Relaxed point defects in NbPd3 (I4/mmm)

Each is one defect in a periodic cell, named by the atoms that it adds and removes. Nearby atoms may have rearranged, and its site needn't be the most stable one. Unless it was free, the lattice is the bulk crystal's, which may come from another functional.

One Nb vacancy (Nb15Pd48), relaxed in r2SCAN:
63
Lattice="7.8015 7.8015 0 0 -7.8015 8.0268 15.6029 -15.6029 16.0536" pbc="T T T"
Pd 1.928 1.928 0
Nb 3.901 3.901 0
Pd 5.873 5.873 0
Pd 3.901 1.951 2.006
Pd 5.85 3.901 2.006
Pd 0 -3.901 4.013
Pd 3.901 -3.901 4.013
Nb 1.945 -1.945 3.992
Nb 5.857 -1.945 4.035
Pd 3.901 0 4.013
Pd 7.801 0 4.023
Nb 9.746 1.945 4.035
Pd 3.901 -5.85 6.021
Pd 1.951 -3.901 6.021
Pd 5.85 -3.901 6.021
Pd 3.901 -1.951 6.021
Pd 7.801 -1.954 5.99
Pd 5.848 0 5.99
Pd 9.755 0 5.99
Pd 7.801 1.954 5.99
Nb 3.871 -7.801 8.027
Nb 7.801 -7.801 8.027
Pd 5.854 -5.854 8.027
Pd 9.749 -5.854 8.027
Nb 7.801 -3.871 8.027
Nb 11.702 -3.901 8.027
Pd 9.73 -1.928 8.027
Pd 13.656 -1.947 8.027
Pd 7.801 -9.751 10.036
Pd 5.852 -7.801 10.036
Pd 9.751 -7.801 10.036
Pd 7.801 -5.852 10.036
Pd 11.702 -5.85 10.032
Pd 9.753 -3.901 10.032
Pd 13.652 -3.901 10.032
Pd 11.702 -1.951 10.032
Pd 7.801 -11.702 12.04
Pd 11.702 -11.702 12.04
Pd 11.702 -7.801 12.04
Nb 13.658 -5.857 12.019
Nb 9.746 -9.746 12.061
Pd 11.702 -13.652 14.048
Pd 9.753 -11.702 14.048
Pd 13.652 -11.702 14.048
Pd 11.702 -9.753 14.048
Pd 15.603 -9.751 14.045
Pd 13.653 -7.801 14.045
Pd 17.553 -7.801 14.045
Pd 15.603 -5.852 14.045
Nb 11.732 -15.603 16.054
Pd 13.675 -13.675 16.054
Nb 15.603 -11.732 16.054
Pd 17.55 -9.749 16.054
Pd 15.603 -17.557 18.091
Pd 13.649 -15.603 18.091
Pd 17.557 -15.603 18.091
Pd 15.603 -13.649 18.091
Pd 17.554 -11.702 18.059
Pd 19.504 -9.753 18.059
Nb 13.658 -17.548 20.046
Nb 17.548 -13.658 20.046
Pd 15.603 -15.603 20.058
Nb 21.46 -13.658 20.088
